Relaxed structures from a DFT study of Al vacancy in Ni2Al3 (P-3m1)

They can include metastable forms and reference structures, such as a clean host or a free molecule. Learned potentials proposed many of the starting structures, and made any amorphous part.

A periodic cell (Al80Ni54), relaxed in r2SCAN:
134
Lattice="-6.009 -10.4079 0 -12.018 0 0 0 0 -14.5993" pbc="T T T"
Al -16.023 -6.939 -14.595
Al -8.013 -6.939 -14.596
Al -14.02 -3.47 -14.596
Al -10.015 -3.47 -14.596
Al -6.009 -3.47 -14.595
Al -8.012 0 -14.596
Al -4.006 0 -14.596
Al 0 0 -14.585
Ni -14.018 -8.094 -13.888
Ni -10.018 -8.094 -13.888
Ni -6.009 -8.095 -13.887
Ni -12.018 -4.63 -13.888
Ni -8.012 -4.627 -13.884
Ni -4.005 -4.627 -13.884
Ni -10.014 -1.157 -13.887
Ni -6.009 -1.156 -13.884
Ni -2.004 -1.157 -13.887
Al -16.011 -9.244 -12.883
Al -12.018 -9.248 -12.886
Al -8.025 -9.244 -12.883
Al -14.017 -5.785 -12.886
Al -10.018 -5.785 -12.886
Al -6.009 -5.778 -12.881
Al -12.018 -2.328 -12.883
Al -8.008 -2.316 -12.881
Al -4.009 -2.316 -12.881
Al -13.986 -8.076 -11.433
Al -10.049 -8.075 -11.433
Al -6.009 -8.095 -11.446
Al -12.018 -4.666 -11.433
Al -8.031 -4.637 -11.436
Al -3.986 -4.637 -11.436
Al -10.014 -1.157 -11.446
Al -2.003 -1.157 -11.446
Al -6.009 -1.135 -11.436
Ni -16.032 -9.257 -10.45
Ni -8.004 -9.257 -10.45
Ni -12.018 -2.304 -10.45
Ni -12.018 -9.217 -10.445
Ni -13.991 -5.8 -10.445
Ni -10.045 -5.8 -10.445
Ni -6.009 -5.785 -10.443
Ni -8.014 -2.312 -10.443
Ni -4.004 -2.312 -10.443
Al -14.013 -10.394 -9.732
Al -10.023 -10.395 -9.732
Al -16.008 -6.939 -9.732
Al -8.028 -6.939 -9.732
Al -14.013 -3.483 -9.733
Al -10.023 -3.484 -9.732
Al -6.009 -3.47 -9.749
Al 0 -0.001 -9.716
Ni -13.991 -8.078 -9.02
Ni -10.045 -8.078 -9.02
Ni -6.009 -8.094 -9.022
Ni -12.018 -4.661 -9.02
Ni -8.004 -4.621 -9.015
Ni -4.014 -4.622 -9.015
Ni -10.013 -1.158 -9.022
Ni -6.009 -1.166 -9.015
Ni -2.005 -1.158 -9.022
Al -16.005 -9.241 -8.029
Al -12.018 -9.212 -8.032
Al -8.031 -9.241 -8.029
Al -13.986 -5.802 -8.032
Al -10.049 -5.803 -8.032
Al -6.009 -5.783 -8.019
Al -12.018 -2.336 -8.029
Al -8.012 -2.313 -8.019
Al -4.006 -2.313 -8.019
Al -14.017 -8.093 -6.578
Al -10.018 -8.094 -6.579
Al -6.009 -8.1 -6.584
Al -12.018 -4.63 -6.579
Al -8.025 -4.634 -6.582
Al -3.993 -4.634 -6.582
Al -10.018 -1.155 -6.584
Al -1.999 -1.155 -6.584
Al -6.009 -1.142 -6.582
Ni -16.023 -9.252 -5.581
Ni -8.012 -9.252 -5.581
Ni -12.018 -9.248 -5.577
Ni -14.018 -5.784 -5.577
Ni -10.018 -5.784 -5.577
Ni -6.009 -5.784 -5.578
Ni -12.018 -2.314 -5.581
Ni -8.013 -2.313 -5.578
Ni -4.005 -2.313 -5.578
Al -12.018 -6.939 -4.855
Al -8.013 -6.939 -4.869
Al -4.005 -6.939 -4.87
Al -10.015 -3.47 -4.87
Al -6.009 -3.47 -4.88
Al -2.003 -3.47 -4.87
Al -8.011 0 -4.87
Al -4.006 0 -4.87
Al 0 0 -4.87
Ni -14.021 -8.096 -4.154
Ni -10.014 -8.096 -4.154
Ni -6.009 -8.096 -4.155
Ni -12.018 -4.626 -4.154
Ni -8.011 -4.626 -4.154
Ni -4.007 -4.626 -4.154
Ni -10.016 -1.156 -4.155
Ni -6.009 -1.158 -4.154
Ni -2.002 -1.156 -4.155
Al -16.023 -9.251 -3.156
Al -12.018 -9.253 -3.154
Al -8.013 -9.251 -3.156
Al -14.022 -5.782 -3.154
Al -10.014 -5.782 -3.154
Al -6.009 -5.781 -3.155
Al -12.018 -2.315 -3.156
Al -8.011 -2.314 -3.155
Al -4.007 -2.314 -3.155
Al -14.022 -8.096 -1.712
Al -10.014 -8.096 -1.712
Al -6.009 -8.097 -1.711
Al -12.018 -4.625 -1.712
Al -8.013 -4.627 -1.709
Al -4.005 -4.627 -1.709
Al -10.016 -1.156 -1.711
Al -6.009 -1.155 -1.709
Al -2.002 -1.156 -1.711
Ni -16.024 -9.252 -0.712
Ni -12.018 -9.252 -0.711
Ni -8.011 -9.252 -0.712
Ni -14.021 -5.782 -0.711
Ni -10.014 -5.782 -0.712
Ni -6.009 -5.782 -0.711
Ni -12.018 -2.312 -0.712
Ni -8.011 -2.314 -0.711
Ni -4.007 -2.314 -0.711
Al -12.018 -6.939 -0.011

A periodic cell (Al80Ni54), relaxed in r2SCAN:
134
Lattice="-6.009 -10.4079 0 -12.018 0 0 0 0 -14.5993" pbc="T T T"
Ni -14.023 -8.094 -13.886
Ni -10.015 -8.094 -13.886
Ni -6.01 -8.094 -13.886
Ni -12.019 -4.624 -13.896
Ni -8.012 -4.625 -13.886
Ni -4.008 -4.625 -13.886
Ni -10.016 -1.154 -13.886
Ni -6.01 -1.155 -13.888
Ni -2.004 -1.154 -13.886
Al -16.027 -9.249 -12.885
Al -12.019 -9.247 -12.885
Al -8.011 -9.249 -12.885
Al -14.026 -5.783 -12.89
Al -10.012 -5.783 -12.89
Al -6.01 -5.783 -12.885
Al -12.019 -2.307 -12.89
Al -8.015 -2.312 -12.885
Al -4.005 -2.313 -12.885
Al -12.019 -4.624 -11.485
Al -14.028 -8.091 -11.439
Al -10.01 -8.091 -11.439
Al -6.01 -8.094 -11.435
Al -8.012 -4.631 -11.439
Al -4.008 -4.631 -11.439
Al -10.021 -1.151 -11.439
Al -6.01 -1.155 -11.443
Al -1.999 -1.151 -11.439
Ni -12.019 -9.251 -10.446
Ni -16.03 -9.247 -10.441
Ni -8.008 -9.247 -10.441
Ni -14.027 -5.783 -10.438
Ni -10.011 -5.783 -10.438
Ni -6.01 -5.786 -10.441
Ni -12.019 -2.306 -10.438
Ni -8.012 -2.311 -10.446
Ni -4.008 -2.311 -10.446
Al -14.025 -10.405 -9.729
Al -10.013 -10.405 -9.729
Al -16.014 -6.931 -9.693
Al -12.019 -6.937 -9.737
Al -8.024 -6.931 -9.693
Al -10.016 -3.468 -9.737
Al -6.01 -3.471 -9.729
Al -2.004 -3.468 -9.737
Al -12.019 -0.012 -9.692
Ni -12.019 -4.624 -9.149
Ni -14.016 -8.089 -9.018
Ni -10.022 -8.089 -9.018
Ni -6.01 -8.094 -9.016
Ni -8.02 -4.621 -9.018
Ni -4 -4.621 -9.018
Ni -10.016 -1.162 -9.018
Ni -6.01 -1.155 -9.019
Ni -2.003 -1.162 -9.018
Al -16.018 -9.254 -8.018
Al -8.02 -9.254 -8.018
Al -12.019 -9.245 -8.017
Al -6.01 -5.773 -8.018
Al -13.874 -5.695 -7.96
Al -10.163 -5.696 -7.96
Al -12.019 -2.482 -7.96
Al -8.017 -2.313 -8.017
Al -4.003 -2.313 -8.017
Al -14.031 -8.068 -6.586
Al -10.007 -8.068 -6.586
Al -6.01 -8.094 -6.576
Al -8.03 -4.645 -6.586
Al -3.989 -4.645 -6.586
Al -10.043 -1.16 -6.586
Al -6.01 -1.155 -6.578
Al -1.977 -1.16 -6.586
Ni -16.025 -9.25 -5.578
Ni -12.019 -9.244 -5.58
Ni -8.013 -9.25 -5.578
Ni -6.01 -5.781 -5.578
Ni -8.018 -2.314 -5.58
Ni -4.002 -2.314 -5.58
Ni -14.075 -5.811 -5.549
Ni -9.963 -5.811 -5.549
Ni -12.019 -2.25 -5.549
Al -12.019 -6.891 -4.972
Al -13.982 -3.491 -4.973
Al -10.056 -3.491 -4.972
Al -14.022 -10.406 -4.875
Al -10.016 -10.407 -4.875
Al -6.01 -3.467 -4.875
Al -6.01 -10.397 -4.842
Al -8.005 -6.942 -4.843
Al -4.015 -6.942 -4.842
Ni -14.013 -8.096 -4.154
Ni -10.025 -8.096 -4.154
Ni -12.019 -4.624 -4.168
Ni -8.015 -4.615 -4.154
Ni -4.005 -4.615 -4.154
Ni -10.01 -1.161 -4.154
Ni -6.01 -1.155 -4.156
Ni -2.01 -1.161 -4.154
Ni -6.01 -8.094 -4.148
Al -16.015 -9.255 -3.154
Al -8.022 -9.255 -3.154
Al -12.019 -9.239 -3.161
Al -14.006 -5.772 -3.159
Al -10.031 -5.772 -3.159
Al -6.01 -5.77 -3.154
Al -12.019 -2.329 -3.159
Al -8.022 -2.317 -3.16
Al -3.998 -2.317 -3.161
Al -14.02 -8.09 -1.714
Al -10.018 -8.09 -1.714
Al -6.01 -8.094 -1.713
Al -12.019 -4.624 -1.721
Al -8.017 -4.625 -1.714
Al -4.003 -4.625 -1.714
Al -10.018 -1.158 -1.714
Al -6.01 -1.155 -1.718
Al -2.001 -1.158 -1.714
Ni -16.024 -9.25 -0.711
Ni -8.014 -9.25 -0.711
Ni -12.019 -9.249 -0.711
Ni -14.021 -5.78 -0.717
Ni -10.017 -5.78 -0.717
Ni -6.01 -5.78 -0.711
Ni -12.019 -2.312 -0.716
Ni -8.014 -2.312 -0.711
Ni -4.006 -2.312 -0.711
Al -14.021 -10.407 -0.002
Al -10.017 -10.407 -0.002
Al -12.019 -6.936 0.001
Al -8.014 -6.937 -0.004
Al -4.006 -6.937 -0.004
Al -10.017 -3.468 0.001
Al -6.01 -3.467 -0.002
Al -2.003 -3.468 0.001
Al -0.001 0.001 -0.004

A periodic cell (Al80Ni54), relaxed in r2SCAN:
134
Lattice="-6.009 -10.4079 0 -12.018 0 0 0 0 -14.5993" pbc="T T T"
Al -12.019 -6.933 -14.593
Al -8.014 -6.936 -14.596
Al -4.006 -6.936 -14.596
Al -14.019 -3.469 -14.593
Al -10.019 -3.469 -14.593
Al -0.001 0 -14.596
Ni -14.022 -8.093 -13.885
Ni -10.016 -8.093 -13.885
Ni -6.01 -8.093 -13.882
Ni -12.019 -4.624 -13.876
Ni -8.013 -4.624 -13.885
Ni -4.006 -4.624 -13.885
Ni -10.016 -1.155 -13.885
Ni -6.01 -1.155 -13.893
Ni -2.004 -1.155 -13.885
Al -16.028 -9.248 -12.887
Al -12.019 -9.247 -12.886
Al -8.009 -9.248 -12.887
Al -14.006 -5.771 -12.874
Al -10.032 -5.771 -12.874
Al -6.01 -5.784 -12.887
Al -12.019 -2.329 -12.874
Al -8.015 -2.313 -12.886
Al -4.004 -2.313 -12.886
Al -14.034 -8.1 -11.441
Al -10.004 -8.101 -11.441
Al -6.01 -8.093 -11.434
Al -12.019 -4.624 -11.363
Al -8.001 -4.631 -11.441
Al -4.019 -4.631 -11.441
Al -6.01 -1.155 -11.443
Al -10.016 -1.141 -11.441
Al -2.004 -1.141 -11.441
Ni -12.019 -9.258 -10.446
Ni -16.027 -9.248 -10.436
Ni -8.011 -9.248 -10.436
Ni -14.045 -5.794 -10.436
Ni -9.993 -5.794 -10.436
Ni -6.01 -5.783 -10.436
Ni -12.019 -2.284 -10.436
Ni -8.006 -2.307 -10.446
Ni -4.014 -2.307 -10.446
Al -12.019 -6.903 -9.811
Al -13.992 -3.485 -9.811
Al -10.045 -3.485 -9.811
Al -14.03 -10.402 -9.713
Al -10.008 -10.402 -9.713
Al -8.017 -6.935 -9.68
Al -4.003 -6.935 -9.68
Al -6.01 -3.477 -9.713
Al -0.001 -0.003 -9.68
Ni -13.996 -8.059 -9.016
Ni -10.042 -8.059 -9.016
Ni -6.01 -8.093 -9.017
Ni -8.055 -4.619 -9.016
Ni -3.965 -4.619 -9.016
Ni -10.033 -1.194 -9.016
Ni -6.01 -1.155 -9.019
Ni -1.987 -1.194 -9.016
Al -16.015 -9.256 -8.021
Al -8.023 -9.256 -8.021
Al -12.019 -9.233 -8.019
Al -6.01 -5.769 -8.021
Al -13.82 -5.664 -7.982
Al -10.217 -5.664 -7.982
Al -12.019 -2.544 -7.982
Al -8.027 -2.319 -8.019
Al -3.993 -2.319 -8.019
Al -14.04 -8.074 -6.589
Al -9.998 -8.074 -6.589
Al -6.01 -8.093 -6.58
Ni -12.019 -4.623 -6.58
Al -8.02 -4.649 -6.589
Al -4 -4.649 -6.589
Al -6.01 -1.155 -6.585
Al -10.041 -1.149 -6.589
Al -1.979 -1.149 -6.589
Ni -16.028 -9.248 -5.581
Ni -12.019 -9.24 -5.582
Ni -8.009 -9.248 -5.581
Ni -14.035 -5.788 -5.567
Ni -10.003 -5.788 -5.567
Ni -6.01 -5.785 -5.581
Ni -12.019 -2.296 -5.567
Ni -8.021 -2.316 -5.582
Ni -3.999 -2.316 -5.582
Al -12.019 -6.893 -4.982
Al -13.984 -3.489 -4.982
Al -10.054 -3.489 -4.982
Al -14.022 -10.406 -4.879
Al -10.016 -10.406 -4.879
Al -8.016 -6.935 -4.858
Al -4.004 -6.935 -4.858
Al -6.01 -3.468 -4.879
Al -0.001 -0.002 -4.857
Ni -14.012 -8.09 -4.16
Ni -10.025 -8.09 -4.16
Ni -6.01 -8.093 -4.154
Ni -8.021 -4.617 -4.16
Ni -3.999 -4.617 -4.16
Ni -10.014 -1.165 -4.16
Ni -6.01 -1.155 -4.162
Ni -2.006 -1.165 -4.16
Ni -12.019 -4.624 -4.129
Al -16.019 -9.253 -3.159
Al -8.019 -9.253 -3.159
Al -12.019 -9.236 -3.164
Al -14.004 -5.77 -3.155
Al -10.034 -5.77 -3.155
Al -6.01 -5.774 -3.159
Al -12.019 -2.332 -3.155
Al -8.025 -2.318 -3.164
Al -3.994 -2.318 -3.164
Al -14.022 -8.088 -1.714
Al -10.015 -8.088 -1.714
Al -6.01 -8.093 -1.713
Al -12.019 -4.624 -1.701
Al -8.017 -4.627 -1.714
Al -4.003 -4.627 -1.714
Al -10.021 -1.157 -1.714
Al -6.01 -1.155 -1.722
Al -1.999 -1.157 -1.714
Ni -16.026 -9.249 -0.712
Ni -12.019 -9.248 -0.715
Ni -8.012 -9.249 -0.712
Ni -14.025 -5.782 -0.705
Ni -10.012 -5.782 -0.705
Ni -6.01 -5.781 -0.712
Ni -12.019 -2.307 -0.705
Ni -8.014 -2.312 -0.715
Ni -4.006 -2.312 -0.715
Al -14.022 -10.406 -0.003
Al -10.015 -10.406 -0.003
Al -6.01 -3.468 -0.003

A periodic cell (Al80Ni54), relaxed in r2SCAN:
134
Lattice="-6.009 -10.4079 0 -12.018 0 0 0 0 -14.5993" pbc="T T T"
Ni -14.023 -8.095 -13.886
Ni -10.016 -8.096 -13.889
Ni -6.011 -8.093 -13.886
Ni -12.021 -4.623 -13.889
Ni -8.011 -4.623 -13.889
Ni -4.011 -4.623 -13.885
Ni -10.015 -1.153 -13.886
Ni -6.01 -1.155 -13.891
Ni -2.007 -1.152 -13.885
Al -16.026 -9.249 -12.886
Al -12.016 -9.247 -12.886
Al -8.015 -9.248 -12.886
Al -14.027 -5.781 -12.883
Al -10.012 -5.783 -12.888
Al -6.013 -5.779 -12.886
Al -12.021 -2.307 -12.883
Al -8.014 -2.315 -12.886
Al -4.007 -2.311 -12.887
Al -12.017 -4.625 -11.461
Al -14.027 -8.091 -11.44
Al -10.01 -8.088 -11.434
Al -6.009 -8.094 -11.439
Al -8.014 -4.632 -11.434
Al -4.013 -4.627 -11.438
Al -10.021 -1.151 -11.44
Al -6.008 -1.156 -11.442
Al -2.004 -1.148 -11.438
Ni -12.016 -9.252 -10.444
Ni -16.026 -9.249 -10.439
Ni -8.012 -9.246 -10.438
Ni -14.03 -5.783 -10.437
Ni -10.009 -5.785 -10.438
Ni -6.013 -5.783 -10.438
Ni -12.02 -2.303 -10.437
Ni -8.01 -2.312 -10.444
Ni -4.013 -2.308 -10.441
Al -12.019 -6.937 -9.758
Al -10.015 -3.467 -9.758
Al -2.007 -3.466 -9.752
Al -14.026 -10.404 -9.728
Al -10.012 -10.398 -9.712
Al -16.014 -6.932 -9.703
Al -8.021 -6.932 -9.704
Al -6.014 -3.475 -9.712
Al -12.017 -0.01 -9.703
Ni -12.019 -4.624 -9.091
Ni -14.015 -8.083 -9.015
Ni -10.019 -8.067 -8.993
Ni -6.009 -8.094 -9.017
Ni -8.037 -4.634 -8.993
Ni -3.994 -4.624 -9.013
Ni -10.021 -1.166 -9.015
Ni -6.011 -1.154 -9.019
Ni -1.998 -1.166 -9.013
Al -16.02 -9.252 -8.019
Al -7.996 -9.258 -8.025
Al -12.037 -9.248 -8.021
Al -5.994 -5.791 -8.025
Al -13.882 -5.706 -7.963
Al -12.014 -2.47 -7.963
Al -8.023 -2.297 -8.021
Al -3.999 -2.316 -8.012
Al -10.166 -5.694 -7.942
Al -10 -8.168 -6.591
Al -14.034 -8.079 -6.58
Al -6.009 -8.094 -6.572
Ni -11.983 -4.645 -6.579
Al -7.939 -4.6 -6.591
Al -4.008 -4.649 -6.581
Al -10.034 -1.152 -6.58
Al -6.013 -1.153 -6.574
Al -1.983 -1.141 -6.581
Ni -16.027 -9.248 -5.585
Ni -12.011 -9.214 -5.579
Ni -8.016 -9.222 -5.578
Ni -14.026 -5.796 -5.554
Ni -6.035 -5.791 -5.578
Ni -12.007 -2.3 -5.554
Ni -8.04 -2.336 -5.579
Ni -4.003 -2.313 -5.577
Al -11.907 -6.799 -5.064
Al -10.079 -3.634 -5.064
Al -13.994 -3.483 -5.001
Al -4.004 -6.935 -4.857
Al -5.998 -3.461 -4.86
Al -8.011 0.001 -4.873
Al -4.007 -0.011 -4.86
Al -0.002 -0.002 -4.857
Al -8.058 -6.91 -4.812
Ni -13.996 -8.082 -4.164
Ni -10.029 -8.101 -4.169
Ni -6.008 -8.094 -4.154
Ni -8.012 -4.609 -4.169
Ni -3.998 -4.619 -4.156
Ni -10.013 -1.183 -4.164
Ni -6.014 -1.152 -4.156
Ni -2.004 -1.165 -4.156
Ni -12.059 -4.601 -4.13
Al -16.012 -9.257 -3.165
Al -8.015 -9.257 -3.155
Al -12.022 -9.224 -3.163
Al -10.044 -5.764 -3.234
Al -6.004 -5.775 -3.155
Al -8.037 -2.322 -3.163
Al -3.994 -2.319 -3.159
Al -14.003 -5.78 -3.15
Al -12.01 -2.327 -3.15
Al -14.023 -8.089 -1.715
Al -10.015 -8.066 -1.725
Al -6.008 -8.094 -1.716
Al -12.009 -4.63 -1.714
Al -8.036 -4.638 -1.725
Al -4.001 -4.628 -1.712
Al -10.02 -1.156 -1.715
Al -6.014 -1.153 -1.721
Al -1.998 -1.158 -1.712
Ni -16.024 -9.25 -0.715
Ni -12.018 -9.245 -0.715
Ni -8.014 -9.246 -0.714
Ni -14.024 -5.783 -0.706
Ni -10.016 -5.78 -0.715
Ni -6.013 -5.781 -0.714
Ni -12.018 -2.308 -0.706
Ni -8.017 -2.314 -0.715
Ni -4.006 -2.312 -0.716
Al -14.021 -10.406 -0.003
Al -10.017 -10.404 -0.011
Al -6.01 -10.405 0
Al -12.018 -6.933 -0.001
Al -8.016 -6.935 -0.006
Al -4.008 -6.937 0
Al -10.018 -3.47 -0.001
Al -6.012 -3.468 -0.011
Al -2.003 -3.468 0
